Relaxed surfaces of As4S3 (Pnma)

Miller indices refer to the conventional cell with roughly a = 10.9 Å, b = 9.6 Å, c = 6.4 Å. A slab's termination, or an adsorbate's site, needn't be the most stable one. Unless it was free, the lattice is the bulk crystal's, which may come from another functional.

A (021) slab (48 As and 36 S atoms), relaxed in r2SCAN+rVV10:
84
Lattice="11.2349 0 0 0 16.4454 0 0 0 28.0871" pbc="T T F"
S 8.776 13.727 6.931
S 11.221 11.402 7.213
As 9.011 11.577 7.518
As 4.735 14.707 7.92
As 10.316 14.829 8.077
As 0.878 13.119 8.286
S 3.253 16.172 8.665
S 8.031 8.168 8.937
S 5.646 5.773 9.189
As 7.843 6.012 9.532
As 6.54 14.846 9.626
S 9.01 11.866 9.743
As 4.824 13.062 9.794
As 0.754 8.884 9.93
As 6.437 9.234 10.047
As 4.688 7.473 10.234
As 10.514 13.441 10.15
S 2.24 10.437 10.478
S 8.798 2.575 10.897
As 3.487 16.167 10.894
S 5.716 16.392 10.987
S 0.129 0.377 11.166
S 3.368 13.946 11.21
As 9.142 0.428 11.454
As 10.293 9.115 11.722
S 7.794 6.316 11.755
As 4.787 3.329 11.931
As 0.827 7.393 11.935
As 10.277 3.734 12.074
As 6.241 7.852 12.127
As 0.93 2.124 12.279
S 3.362 4.913 12.547
As 2.138 10.606 12.715
S 7.949 13.589 12.847
S 11.145 10.781 12.921
S 2.342 8.421 13.191
S 5.479 11.29 13.158
As 7.714 11.402 13.305
S 9.123 0.672 13.688
As 6.537 3.49 13.682
As 4.73 1.808 13.921
As 0.709 14.118 13.957
As 10.526 2.327 14.13
As 6.505 14.637 14.166
As 4.698 12.955 14.405
S 2.112 15.774 14.399
As 3.52 5.044 14.782
S 5.756 5.156 14.929
S 8.893 8.025 14.896
S 3.286 2.856 15.241
S 0.09 5.664 15.166
As 9.097 5.839 15.372
S 7.873 11.532 15.54
As 10.305 14.321 15.808
As 4.994 8.593 15.96
As 0.958 12.711 16.013
As 10.408 9.052 16.152
As 6.448 13.117 16.156
S 3.441 10.129 16.332
As 0.942 7.33 16.365
As 2.093 16.017 16.633
S 7.867 2.499 16.877
S 11.106 16.068 16.921
S 5.518 0.053 17.1
As 7.748 0.278 17.193
S 2.437 13.87 17.19
S 8.995 6.009 17.609
As 0.721 3.004 17.937
As 6.547 8.972 17.853
As 4.798 7.211 18.04
As 10.481 7.561 18.157
As 6.411 3.383 18.293
S 2.225 4.579 18.344
As 4.695 1.6 18.461
As 3.392 10.433 18.555
S 5.589 10.672 18.899
S 3.204 8.278 19.15
S 7.982 0.273 19.422
As 10.357 3.327 19.801
As 0.919 1.616 20.01
As 6.5 1.739 20.167
As 2.224 4.869 20.569
S 0.014 5.044 20.874
S 2.459 2.719 21.156

A (010) slab (32 As and 24 S atoms), relaxed in r2SCAN+rVV10:
56
Lattice="6.5697 0 0 0 11.2349 0 0 0 32.1004" pbc="T T F"
S 0.14 2.389 6.979
S 3.145 8.006 6.979
As 1.799 0.953 7.279
As 1.486 6.57 7.279
As 2.614 4.708 8.486
As 0.671 10.325 8.486
S 4.691 5.48 8.618
S 5.164 11.097 8.618
As 5.341 2.097 8.729
As 4.513 7.714 8.729
As 1.916 0.805 9.775
As 1.369 6.422 9.775
S 0.312 2.216 10.36
S 2.973 7.834 10.36
S 3.551 3.417 11.856
S 6.303 9.034 11.856
As 5.183 4.853 12.312
As 4.672 10.47 12.312
S 1.373 0.211 13.58
As 5.863 0.997 13.587
As 2.095 3.59 13.559
S 1.911 5.829 13.58
As 3.992 6.615 13.587
As 1.19 9.208 13.559
As 5.186 4.828 14.823
As 4.668 10.446 14.823
S 3.561 3.376 15.248
S 6.294 8.993 15.248
S 0.276 2.242 16.853
S 3.009 7.859 16.853
As 1.901 0.789 17.278
As 1.383 6.407 17.278
As 5.38 2.027 18.541
As 2.578 4.62 18.514
S 4.658 5.406 18.521
As 4.475 7.645 18.541
As 0.707 10.238 18.514
S 5.196 11.024 18.521
As 1.898 0.765 19.788
As 1.387 6.382 19.788
S 0.266 2.2 20.244
S 3.018 7.818 20.244
S 3.597 3.401 21.741
S 6.258 9.019 21.741
As 5.2 4.813 22.325
As 4.654 10.43 22.325
As 2.057 3.521 23.371
As 1.228 9.138 23.371
S 1.406 0.138 23.483
S 1.879 5.755 23.483
As 5.899 0.91 23.615
As 3.955 6.527 23.615
As 5.084 4.665 24.821
As 4.771 10.282 24.821
S 3.424 3.229 25.122
S 6.43 8.846 25.122

A (031) slab (64 As and 48 S atoms), relaxed in r2SCAN+rVV10:
112
Lattice="11.2349 0 0 0 22.0512 0 0 0 29.9038" pbc="T T F"
S 8.777 18.088 6.96
S 11.222 15.854 7.66
As 4.728 19.247 7.75
As 9.012 16.079 7.924
As 10.314 19.38 7.893
S 3.238 20.81 8.233
As 0.876 17.737 8.409
As 6.543 19.706 9.389
S 8.781 1.91 9.92
S 8.004 12.996 9.92
As 4.847 17.966 9.888
S 9.004 16.764 10.061
As 10.508 18.386 10.182
As 3.486 21.206 10.425
S 5.713 21.464 10.459
S 5.614 10.691 10.597
S 0.143 21.892 10.578
As 4.678 3.03 10.758
As 0.757 13.873 10.787
As 6.413 14.246 10.823
As 10.241 3.29 10.851
As 7.812 10.982 10.89
As 9.157 21.966 10.87
S 2.234 15.505 11.055
S 3.389 19.077 11.132
S 3.268 4.675 11.217
As 0.922 1.777 11.334
As 4.661 12.552 11.324
As 6.527 3.449 12.371
As 10.282 14.415 12.498
S 7.922 19.015 12.805
As 4.762 1.797 12.932
S 8.812 7.861 12.852
S 9.147 0.568 13.018
S 7.767 11.677 13.024
As 0.821 12.767 13.027
As 10.527 2.296 13.129
As 6.218 13.258 13.117
As 2.117 16.073 13.225
As 3.543 5.106 13.399
S 5.781 5.263 13.411
S 11.122 16.273 13.381
S 0.16 5.765 13.497
S 5.456 16.807 13.527
As 7.691 16.947 13.653
As 9.169 5.84 13.761
As 4.817 8.778 13.758
As 10.273 9.213 13.828
As 0.72 19.753 13.812
As 6.474 20.281 13.912
S 2.101 21.476 13.98
S 3.389 10.445 14.075
S 2.325 14.01 14.088
S 3.373 3.002 14.168
As 0.937 7.679 14.31
As 4.671 18.669 14.452
As 6.564 9.254 15.452
As 10.298 20.244 15.594
S 7.862 2.87 15.736
S 8.91 13.913 15.816
S 7.846 17.479 15.829
S 9.133 6.447 15.924
As 4.76 7.642 15.991
As 2.066 0.032 16.143
As 10.515 8.17 16.091
As 0.962 18.71 16.076
As 6.418 19.146 16.146
As 3.544 10.976 16.25
S 11.075 0.107 16.407
S 5.779 11.116 16.376
S 5.454 0.609 16.493
As 7.692 0.766 16.504
S 0.113 11.65 16.523
As 9.118 11.85 16.679
As 0.708 3.576 16.775
As 5.017 14.665 16.787
S 2.088 5.304 16.886
As 10.414 15.156 16.876
S 3.468 16.246 16.88
As 6.473 4.075 16.972
S 3.312 8.908 17.098
S 2.423 20.062 17.051
As 0.953 13.508 17.406
As 4.707 2.423 17.532
As 10.313 4.095 18.57
As 6.574 15.372 18.58
S 7.967 1.197 18.686
S 7.846 8.846 18.771
S 9.001 12.418 18.849
As 2.078 5.958 19.034
As 3.423 16.941 19.014
As 0.994 2.582 19.052
As 6.557 2.842 19.146
As 4.822 13.677 19.081
As 10.478 14.05 19.117
S 11.092 6.031 19.326
S 5.621 17.232 19.306
S 5.522 6.459 19.445
As 7.749 6.717 19.478
As 0.727 9.537 19.722
S 2.231 11.159 19.842
S 2.453 3.962 19.984
As 6.388 9.957 20.016
S 3.231 14.927 19.984
As 4.692 8.217 20.515
As 10.359 10.186 21.495
S 7.997 7.113 21.671
As 0.921 8.543 22.01
As 2.223 11.844 21.979
As 6.506 8.676 22.153
S 0.013 12.069 22.243
S 2.458 9.835 22.944

A (210) slab (48 As and 36 S atoms), relaxed in r2SCAN+rVV10:
84
Lattice="6.5697 0 0 0 22.7476 0 0 0 27.7974" pbc="T T F"
As 4.075 5.386 6.913
As 5.779 16.76 6.913
S 2.943 8.885 7.428
S 0.342 20.259 7.428
S 1.985 4.989 7.51
S 1.3 16.363 7.51
As 5.245 3.401 7.849
As 4.609 14.775 7.849
As 4.389 10.268 8.433
As 5.466 21.641 8.433
S 3.587 2.291 8.804
S 6.267 13.665 8.804
As 1.345 8.496 8.913
As 1.939 19.87 8.913
As 5.216 5.565 9.106
As 4.639 16.938 9.106
S 0.368 0.414 9.171
S 2.916 11.788 9.171
As 2.112 3.855 9.446
As 1.173 15.229 9.446
As 1.325 10.643 10.206
As 1.96 22.017 10.206
S 4.624 9.117 10.356
S 5.23 20.491 10.356
S 3.545 5.215 10.517
S 6.309 16.589 10.517
As 2.566 8.679 11.064
As 0.718 20.053 11.064
As 5.877 2.63 11.813
As 3.978 14.004 11.813
S 0.263 6.084 12.348
S 3.022 17.458 12.348
S 1.386 2.25 12.497
S 1.899 13.624 12.497
As 4.684 0.664 12.735
As 5.17 12.038 12.735
As 5.367 7.459 13.354
As 4.487 18.833 13.354
As 1.888 5.75 13.824
S 3.543 10.945 13.776
As 1.396 17.124 13.824
S 6.312 22.319 13.776
As 4.681 2.849 13.974
S 0.258 9.028 14.022
As 5.173 14.223 13.974
S 3.027 20.402 14.022
As 1.203 1.141 14.444
As 2.082 12.514 14.444
As 1.885 7.935 15.062
As 1.399 19.309 15.062
S 5.184 6.349 15.3
S 4.671 17.723 15.3
S 6.307 2.515 15.449
S 3.548 13.889 15.449
As 0.693 5.969 15.984
As 2.592 17.343 15.984
As 5.851 11.294 16.733
As 4.003 22.668 16.733
S 3.024 3.384 17.28
S 0.261 14.758 17.28
S 1.339 10.856 17.442
S 1.945 22.23 17.442
As 4.609 9.33 17.592
As 5.245 20.704 17.592
As 4.457 4.744 18.351
As 5.397 16.118 18.351
S 6.201 8.185 18.627
S 3.653 19.559 18.627
As 1.354 3.035 18.692
As 1.931 14.409 18.692
As 5.224 0.104 18.885
As 4.63 11.477 18.885
S 2.982 6.309 18.994
S 0.302 17.682 18.994
As 1.104 9.706 19.365
As 2.181 21.079 19.365
As 1.325 5.198 19.948
As 1.96 16.572 19.948
S 4.585 3.61 20.287
S 5.27 14.984 20.287
S 6.228 11.088 20.37
S 3.627 22.462 20.37
As 2.494 3.213 20.885
As 0.791 14.587 20.885

A (101) slab (32 As and 24 S atoms), relaxed in r2SCAN+rVV10:
56
Lattice="9.8898 0 0 0 13.0148 0 0 0 23.6553" pbc="T T F"
As 7.417 2.038 6.878
As 6.166 10.395 7.011
As 8.668 10.395 7.011
S 5.724 8.265 7.432
S 9.111 8.265 7.432
S 7.417 4.116 7.704
As 1.225 5.161 7.686
As 3.72 5.161 7.686
As 2.472 3.023 7.82
S 2.472 10.574 7.752
S 5.723 1.204 8.087
S 9.111 1.204 8.087
As 7.417 7.541 8.71
As 7.417 11.088 9.027
As 2.472 8.779 9.051
As 2.472 12.326 9.137
S 0.776 5.57 9.815
S 4.168 5.57 9.815
As 7.417 3.882 9.914
S 2.472 2.634 10.001
As 6.163 1.763 10.191
As 8.671 1.763 10.191
S 7.417 9.213 10.214
S 0.787 11.694 10.485
S 4.158 11.694 10.485
As 2.472 4.654 10.971
As 1.218 9.586 11.032
As 3.727 9.586 11.032
As 6.163 6.745 12.623
As 8.672 6.745 12.623
As 7.417 11.677 12.684
S 5.732 4.637 13.171
S 9.103 4.637 13.171
S 2.472 7.118 13.441
As 1.218 1.554 13.464
As 3.727 1.554 13.464
S 7.417 0.682 13.654
As 2.472 12.449 13.741
S 5.721 10.761 13.84
S 9.113 10.761 13.84
As 7.417 4.005 14.518
As 2.472 5.243 14.628
As 7.417 7.552 14.605
As 2.472 8.79 14.945
S 0.778 2.112 15.569
S 4.167 2.112 15.569
As 7.417 0.293 15.835
S 7.417 5.757 15.904
As 6.17 11.171 15.969
As 8.665 11.171 15.969
S 2.472 12.215 15.951
S 0.779 8.066 16.223
S 4.166 8.066 16.223
As 1.221 5.936 16.644
As 3.724 5.936 16.644
As 2.472 1.279 16.777

A (001) slab (32 As and 24 S atoms), relaxed in r2SCAN+rVV10:
56
Lattice="9.8898 0 0 0 11.2349 0 0 0 29.7634" pbc="T T F"
S 7.417 11.171 6.685
As 7.417 8.97 7.041
S 5.726 8.872 8.512
S 9.109 8.872 8.512
As 7.417 0.867 8.692
As 6.168 4.844 9.626
As 8.667 4.844 9.626
As 6.168 10.418 10.033
As 8.666 10.418 10.033
S 2.472 5.679 10.108
As 2.472 7.889 10.467
As 7.417 6.556 10.908
S 5.724 3.319 11.172
S 9.11 3.319 11.172
S 0.781 7.973 11.943
S 4.164 7.973 11.943
As 2.472 4.737 12.116
As 7.417 3.443 12.641
S 7.417 5.666 12.942
As 1.221 0.737 12.964
As 3.724 0.737 12.964
S 7.417 0.023 13.462
As 1.217 6.407 13.455
As 3.728 6.407 13.455
As 7.417 9.042 13.804
As 2.472 10.287 14.28
S 0.783 2.297 14.481
S 4.162 2.297 14.481
S 5.728 8.937 15.283
S 9.107 8.937 15.283
As 7.417 0.948 15.483
As 2.472 2.193 15.959
As 6.162 4.828 16.309
As 8.672 4.828 16.309
S 2.472 11.212 16.301
S 2.472 5.569 16.821
As 6.166 10.498 16.799
As 8.669 10.498 16.799
As 2.472 7.792 17.122
As 7.417 6.498 17.647
S 5.726 3.262 17.82
S 9.109 3.262 17.82
S 0.779 7.916 18.592
S 4.166 7.916 18.592
As 2.472 4.679 18.855
As 7.417 3.346 19.296
As 1.223 0.817 19.731
As 3.721 0.817 19.731
S 7.417 5.556 19.655
As 1.223 6.391 20.138
As 3.722 6.391 20.138
As 2.472 10.368 21.071
S 0.781 2.363 21.252
S 4.164 2.363 21.252
As 2.472 2.265 22.722
S 2.472 0.063 23.079

A (111) slab (48 As and 36 S atoms), relaxed in r2SCAN+rVV10:
84
Lattice="11.873 0 0 3.6352 12.4968 0 0 0 29.5972" pbc="T T F"
As 9.37 6.124 6.957
S 11.99 10.919 7.459
As 9.771 3.764 7.627
As 11.454 5.501 8.165
S 8.077 6.856 8.59
As 10.749 9.455 8.559
As 8.286 0.297 8.672
As 3.479 9.75 8.803
S 6.062 0.445 8.94
S 14.099 7.931 8.988
As 2.278 1.483 9.297
S 11.926 1.226 9.433
S 8.614 3.64 9.508
As 9.058 10.934 9.628
S 2.397 3.592 10.04
As 5.534 9.071 10.058
S 10.918 6.027 10.244
As 8.699 5.695 10.407
S 5.009 7.008 10.682
S 12.405 11.917 10.683
As 11.068 10.166 10.912
As 2.784 7.011 10.954
S 2.829 0.431 11.201
As 3.785 10.424 11.163
As 11.365 1.913 11.47
As 5.739 3.497 11.821
As 1.218 3.635 11.923
S 2.615 8.862 12.222
S 8.267 8.438 12.498
As 6.106 1.177 12.613
As 1.553 1.335 12.778
As 7.815 2.903 13.1
S 4.467 4.352 13.427
As 11.653 7.153 13.613
As 7.082 6.963 13.665
As 8.204 10.351 13.668
S 10.358 5.376 13.925
S 5.987 10.443 14.023
As 14.098 11.633 14.293
S 11.875 11.348 14.442
S 4.938 1.167 14.505
As 13.734 6.464 14.834
As 5.409 8.429 14.763
S 10.571 1.229 15.093
S 7.269 3.545 15.155
As 5.045 3.26 15.304
S 13.157 4.45 15.574
S 8.785 9.517 15.672
As 10.94 4.542 15.929
As 12.061 7.93 15.932
As 7.491 7.74 15.984
S 14.676 10.541 16.17
As 11.328 11.99 16.498
As 2.082 1.061 16.819
As 9.403 1.22 16.984
S 10.876 6.455 17.099
S 4.656 6.031 17.375
As 6.053 11.258 17.674
As 13.404 11.396 17.776
As 4.143 0.484 18.127
S 0.806 1.965 18.396
As 3.486 4.469 18.434
As 4.487 7.882 18.643
As 8.075 4.728 18.686
S 6.739 2.976 18.914
S 14.135 7.885 18.915
As 10.445 9.199 19.19
S 8.225 8.867 19.353
As 1.736 5.822 19.539
S 4.874 11.301 19.557
As 10.085 3.959 19.969
S 10.529 11.253 20.089
S 3.582 1.17 20.164
As 1.357 0.913 20.3
S 5.044 6.963 20.609
S 9.446 1.952 20.657
As 3.792 5.144 20.794
As 7.222 2.1 20.926
As 8.395 5.438 21.039
S 11.067 8.038 21.007
As 7.689 9.392 21.432
As 9.373 11.129 21.971
S 7.153 3.974 22.138
As 9.773 8.769 22.641

A (120) slab (48 As and 36 S atoms), relaxed in r2SCAN+rVV10:
84
Lattice="6.5697 0 0 0 24.55 0 0 0 29.1226" pbc="T T F"
As 5.134 0.758 6.939
S 3.429 23.924 7.2
As 4.057 2.976 7.273
S 0.233 10.791 7.575
S 1.96 2.394 7.65
As 1.836 9.55 8.457
As 2.061 0.385 8.656
As 5.233 1.894 9.166
As 5.386 11.231 9.249
As 4.758 20.228 9.166
S 6.423 18.789 9.409
As 5.883 22.411 9.573
S 3.088 5.542 9.856
S 5.14 9.127 10.011
S 1.396 21.754 9.956
S 3.58 0.881 10.23
As 0.623 8.321 10.247
As 1.425 4.408 10.794
As 1.895 10.37 10.818
S 0.317 11.922 10.767
As 1.236 19.724 10.903
As 5.17 15.132 11.439
As 4.662 21.302 11.425
As 4.488 6.049 11.533
S 3.539 13.648 11.655
As 3.973 17.282 11.799
S 0.276 0.385 12.117
S 1.897 16.575 12.142
S 4.647 3.993 12.427
S 6.285 20.224 12.479
As 2.559 3.278 12.691
S 2.985 6.911 12.959
As 1.358 5.408 13.092
As 2.084 14.556 13.104
As 1.908 23.785 13.089
As 4.674 10.075 13.719
As 5.178 16.225 13.692
As 5.381 0.869 13.753
S 6.304 8.578 13.878
As 5.86 12.196 14.191
S 3.02 19.712 14.409
S 1.371 11.48 14.509
S 5.199 23.353 14.614
S 3.55 15.121 14.714
As 0.71 22.637 14.931
S 0.266 1.705 15.245
As 1.896 0.208 15.404
As 1.189 9.414 15.37
As 1.392 18.608 15.431
As 5.211 4.875 16.031
As 4.662 11.048 16.033
As 4.485 20.277 16.019
S 3.585 3.372 16.164
As 4.011 7.005 16.431
S 0.284 14.609 16.644
S 1.923 6.29 16.695
S 6.293 9.898 17.006
S 4.673 18.258 16.98
As 2.597 17.551 17.324
S 3.031 21.185 17.468
As 2.082 4.234 17.59
As 1.908 13.531 17.698
As 1.4 19.701 17.683
As 5.333 15.109 18.22
As 5.145 5.875 18.328
As 4.674 24.463 18.304
S 6.253 22.911 18.356
As 5.947 1.962 18.875
S 2.989 9.402 18.892
S 1.429 1.156 19.112
S 5.173 13.079 19.167
S 3.482 4.741 19.266
As 0.687 12.422 19.549
S 0.147 16.044 19.714
As 1.183 23.602 19.874
As 1.337 8.389 19.957
As 1.812 14.605 19.956
As 4.509 9.898 20.467
As 4.733 0.733 20.666
S 4.61 7.889 21.472
S 6.336 24.042 21.547
As 2.513 7.307 21.849
S 3.141 10.909 21.923
As 1.436 9.525 22.183

A (110) slab (32 As and 24 S atoms), relaxed in r2SCAN+rVV10:
56
Lattice="6.5697 0 0 0 14.9677 0 0 0 30.5224" pbc="T T F"
S 0.252 14.021 6.897
As 1.849 13.09 8.109
As 5.398 14.928 8.362
As 4.073 6.521 8.96
As 5.219 4.335 9.27
S 1.978 5.996 9.429
S 0.321 1.063 9.623
S 5.147 13.14 9.706
S 3.544 3.015 9.857
As 1.899 14.564 10.129
As 0.627 12.436 10.175
S 3.095 9.705 10.654
As 2.092 4.337 10.942
As 5.215 6.036 11.106
As 1.435 8.89 11.881
As 4.49 10.689 12.109
S 3.545 5.303 12.36
As 5.855 2.41 12.793
As 4.675 0.239 12.956
S 2.982 11.927 13.215
S 1.368 1.819 13.292
S 6.31 13.823 13.536
S 4.652 8.99 13.571
As 1.357 10.526 13.78
As 2.566 8.376 14.029
S 0.274 5.517 14.373
As 1.193 0.092 14.719
As 4.663 1.841 14.89
As 1.907 4.694 15.632
As 5.376 6.442 15.803
S 6.295 1.018 16.149
As 4.004 13.126 16.493
As 5.213 10.977 16.743
S 0.26 7.679 16.986
S 1.917 12.513 16.951
S 5.202 4.715 17.23
S 3.588 9.575 17.307
As 1.895 6.296 17.567
As 0.714 4.124 17.73
S 3.025 1.232 18.163
As 2.079 10.813 18.414
As 5.135 12.613 18.642
As 1.355 0.498 19.417
As 4.478 2.197 19.58
S 3.475 11.798 19.868
As 5.943 9.066 20.347
As 4.67 6.939 20.394
S 3.026 3.52 20.665
S 1.422 8.362 20.817
S 6.249 5.471 20.9
S 4.592 0.538 21.094
As 1.351 2.199 21.253
As 2.497 0.014 21.562
As 1.172 6.574 22.16
As 4.721 8.412 22.413
S 6.318 7.482 23.626

A (430) slab (96 As and 72 S atoms), relaxed in r2SCAN+rVV10 with the first 76 atoms held:
168
Lattice="6.5697 0 0 0 51.9705 0 0 0 29.1134" pbc="T T F"
S 5.198 12.815 12.021
S 4.657 38.801 12.021
As 1.907 14.397 12.1
As 1.377 40.382 12.1
As 3.988 6.161 12.206
As 5.192 20.785 12.227
As 5.867 32.147 12.206
As 4.662 46.771 12.227
As 2.111 19.005 12.381
As 1.174 44.991 12.381
As 4.459 25.437 12.457
As 5.395 51.423 12.457
As 0.703 12.296 12.631
As 1.377 23.657 12.61
As 2.582 38.281 12.631
As 1.907 49.642 12.61
As 5.192 4.06 12.737
As 4.662 30.046 12.737
S 1.913 5.642 12.816
S 1.372 31.627 12.816
S 0.291 0.862 13.412
S 2.993 9.456 13.354
S 2.993 26.847 13.412
S 0.291 35.441 13.354
S 3.576 2.781 13.564
S 3.576 20.172 13.622
S 6.278 28.766 13.564
S 6.278 46.158 13.622
S 4.657 23.986 14.159
As 1.377 25.568 14.238
S 5.198 49.972 14.159
As 1.907 51.553 14.238
As 5.867 17.332 14.344
As 3.988 43.318 14.344
As 5.192 5.971 14.365
As 4.662 31.956 14.365
As 2.111 4.191 14.519
As 1.174 30.176 14.519
As 4.459 10.623 14.594
As 5.395 36.608 14.594
As 1.377 8.843 14.748
As 1.907 34.828 14.748
As 2.582 23.467 14.769
As 0.703 49.452 14.769
As 4.662 15.231 14.875
As 5.192 41.217 14.875
S 1.372 16.813 14.954
S 1.913 42.798 14.954
S 2.993 12.033 15.55
S 0.291 20.627 15.492
S 0.291 38.019 15.55
S 2.993 46.612 15.492
S 6.278 13.952 15.702
S 3.576 39.937 15.702
S 3.576 5.358 15.76
S 6.278 31.343 15.76
S 4.657 9.172 16.297
S 5.198 35.158 16.297
As 1.377 10.754 16.376
As 1.907 36.739 16.376
As 5.867 2.518 16.482
As 4.662 17.142 16.503
As 3.988 28.504 16.482
As 5.192 43.127 16.503
As 1.174 15.362 16.657
As 5.395 21.794 16.732
As 2.111 41.347 16.657
As 4.459 47.779 16.732
As 2.582 8.653 16.907
As 1.907 20.014 16.886
As 0.703 34.638 16.907
As 1.377 45.999 16.886
As 4.662 0.417 17.013
As 5.192 26.402 17.013
S 1.372 1.999 17.092
S 1.913 27.984 17.092
S 3.045 1.985 6.897
S 0.24 27.97 6.897
As 5.798 9.741 7.889
As 4.056 35.726 7.889
As 4.464 3.139 8.183
As 5.39 29.124 8.183
As 1.449 1.275 8.252
As 1.836 27.261 8.252
S 1.32 9.276 8.43
S 1.965 35.261 8.43
As 4.645 7.618 8.478
As 5.21 33.603 8.478
S 0.282 13.107 9.082
S 3.003 39.092 9.082
S 2.965 4.44 9.229
S 6.312 6.383 9.246
S 0.32 30.425 9.229
S 3.543 32.368 9.246
S 4.718 1.611 9.815
S 5.136 27.597 9.815
As 1.391 3.078 9.984
As 1.894 29.064 9.984
As 1.195 7.834 10.15
As 4.645 9.546 10.073
As 3.992 20.946 10.07
As 2.09 33.82 10.15
As 5.21 35.531 10.073
As 5.862 46.931 10.07
As 5.4 14.278 10.319
As 4.455 40.264 10.319
As 2.67 0.997 10.402
As 0.615 26.982 10.402
As 1.899 12.494 10.467
As 1.386 38.479 10.467
As 5.198 18.848 10.638
As 4.657 44.833 10.638
S 1.924 20.447 10.663
S 1.361 46.433 10.663
S 3.001 24.263 11.22
S 0.284 50.249 11.22
S 0.293 15.677 11.286
S 2.991 41.662 11.286
S 6.31 8.984 11.42
S 3.568 17.583 11.44
S 3.545 34.969 11.42
S 6.287 43.569 11.44
S 0.26 5.83 17.694
S 0.283 23.216 17.674
S 3.025 31.816 17.694
S 3.002 49.201 17.674
S 3.578 25.123 17.827
S 6.276 51.108 17.827
S 6.286 16.536 17.893
S 3.569 42.521 17.893
S 5.208 20.352 18.45
As 1.913 21.952 18.476
S 4.646 46.337 18.45
As 1.372 47.937 18.476
As 4.671 2.32 18.646
As 5.184 28.305 18.646
As 3.9 13.817 18.711
As 5.955 39.802 18.711
As 1.17 0.536 18.794
As 2.115 26.521 18.794
As 1.925 5.268 19.04
As 5.375 6.98 18.964
As 0.708 19.854 19.044
As 1.36 31.253 19.04
As 4.479 32.965 18.964
As 2.577 45.839 19.044
As 5.178 11.736 19.13
As 4.676 37.721 19.13
S 1.851 13.203 19.298
S 1.433 39.188 19.298
S 0.258 8.432 19.868
S 3.605 10.374 19.885
S 3.027 34.417 19.868
S 6.25 36.359 19.885
S 6.288 1.708 20.031
S 3.567 27.693 20.031
As 1.925 7.197 20.636
As 1.36 33.182 20.636
S 5.249 5.538 20.684
S 4.605 31.523 20.684
As 2.106 11.675 20.931
As 5.121 13.539 20.861
As 1.179 37.66 20.931
As 4.734 39.524 20.861
As 0.771 5.073 21.225
As 2.514 31.059 21.225
S 3.525 12.829 22.217
S 6.33 38.814 22.217

A (201) slab (48 As and 36 S atoms), relaxed in r2SCAN+rVV10 with the first 39 atoms held:
84
Lattice="9.8898 0 0 0 17.2878 0 0 0 28.7754" pbc="T T F"
As 7.417 7.319 11.69
S 5.724 10.614 12.02
S 9.11 10.614 12.02
As 2.472 8.377 12.201
As 2.472 12.191 12.334
S 7.417 5.222 12.43
S 7.417 13.454 12.781
As 1.217 14.255 12.893
As 3.728 14.255 12.893
As 1.217 5.208 13.238
As 3.728 5.208 13.238
S 0.78 7.384 13.296
S 4.165 7.384 13.296
As 6.162 2.093 13.834
As 8.673 2.093 13.834
S 5.724 17.205 13.776
S 9.11 17.205 13.776
As 6.162 10.334 14.179
As 8.673 10.334 14.179
S 2.472 11.135 14.291
S 2.472 2.08 14.642
As 7.417 12.398 14.738
As 7.417 16.213 14.871
S 0.78 13.975 15.052
S 4.165 13.975 15.052
As 2.472 17.27 15.382
As 7.417 6.857 15.479
As 2.472 12.739 15.862
As 7.417 2.326 15.96
S 5.724 5.621 16.289
S 9.11 5.621 16.289
As 2.472 3.383 16.471
As 2.472 7.198 16.603
S 7.417 0.228 16.699
S 7.417 8.461 17.051
As 1.217 9.262 17.163
As 3.728 9.262 17.163
As 1.217 0.215 17.507
As 3.728 0.215 17.507
As 7.417 16.649 6.931
S 5.724 15.457 7.775
S 9.111 15.457 7.775
As 2.472 17.206 8.036
S 7.417 1.03 8.431
As 1.223 1.974 8.625
As 3.722 1.974 8.625
S 5.725 4.936 9.498
S 9.109 4.936 9.498
As 6.167 7.105 9.57
As 8.667 7.105 9.57
As 6.164 15.26 9.936
As 8.671 15.26 9.936
S 2.472 16.107 9.954
As 7.417 0.055 10.423
S 2.472 7.082 10.374
As 7.417 3.937 10.575
S 0.78 1.651 10.771
S 4.165 1.651 10.771
As 2.472 4.992 11.111
As 7.417 11.844 11.21
As 2.472 0.4 11.553
S 0.782 2.388 17.562
S 4.163 2.388 17.562
As 6.163 14.388 17.99
As 8.672 14.388 17.99
S 5.73 12.212 18.054
S 9.105 12.212 18.054
As 6.169 5.327 18.437
As 8.666 5.327 18.437
S 2.472 6.153 18.568
S 2.472 14.436 18.928
As 7.417 7.39 18.991
As 7.417 11.3 19.217
S 0.782 8.994 19.323
S 4.163 8.994 19.323
As 2.472 12.317 19.585
As 2.472 7.761 20.124
As 7.417 14.735 20.096
As 2.472 15.66 20.82
S 7.417 12.702 20.962
As 1.223 12.466 21.712
As 3.722 12.466 21.712
S 0.777 14.63 21.851
S 4.168 14.63 21.851

A (100) slab (32 As and 24 S atoms), relaxed in r2SCAN+rVV10:
56
Lattice="6.5697 0 0 0 9.8898 0 0 0 35.2212" pbc="T T F"
S 0.326 5.722 6.886
S 0.326 9.113 6.886
As 5.445 7.417 7.056
As 5.775 2.472 8.203
As 1.938 6.165 8.339
As 1.938 8.67 8.339
S 1.298 2.472 8.923
S 5.234 7.417 9.299
As 4.623 1.218 10.003
As 4.623 3.727 10.003
As 0.731 7.417 10.108
As 1.169 2.472 11.169
S 6.283 0.78 11.407
S 6.283 4.165 11.407
S 2.993 5.724 12.563
S 2.993 9.11 12.563
As 4.459 7.417 12.746
As 3.996 2.472 13.814
As 1.376 6.163 14.019
As 1.376 8.672 14.019
S 1.919 2.472 14.604
S 4.654 7.417 14.985
As 5.194 1.217 15.584
As 5.194 3.728 15.584
As 2.58 7.417 15.786
As 2.107 2.472 16.843
S 3.573 0.78 17.036
S 3.573 4.165 17.036
S 0.288 5.725 18.185
S 0.288 9.11 18.185
As 5.392 7.417 18.378
As 5.865 2.472 19.436
As 1.91 6.162 19.637
As 1.91 8.673 19.637
S 1.369 2.472 20.236
S 5.204 7.417 20.617
As 4.66 1.218 21.202
As 4.66 3.727 21.202
As 0.711 7.417 21.407
As 1.174 2.472 22.475
S 6.278 0.779 22.658
S 6.278 4.165 22.658
S 2.998 5.725 23.815
S 2.998 9.11 23.815
As 4.454 7.417 24.052
As 4.016 2.472 25.113
As 1.338 6.163 25.219
As 1.338 8.672 25.219
S 1.949 2.472 25.922
S 4.582 7.417 26.298
As 5.222 1.22 26.882
As 5.222 3.725 26.882
As 2.49 7.417 27.018
As 2.16 2.472 28.166
S 3.61 0.777 28.335
S 3.61 4.168 28.335
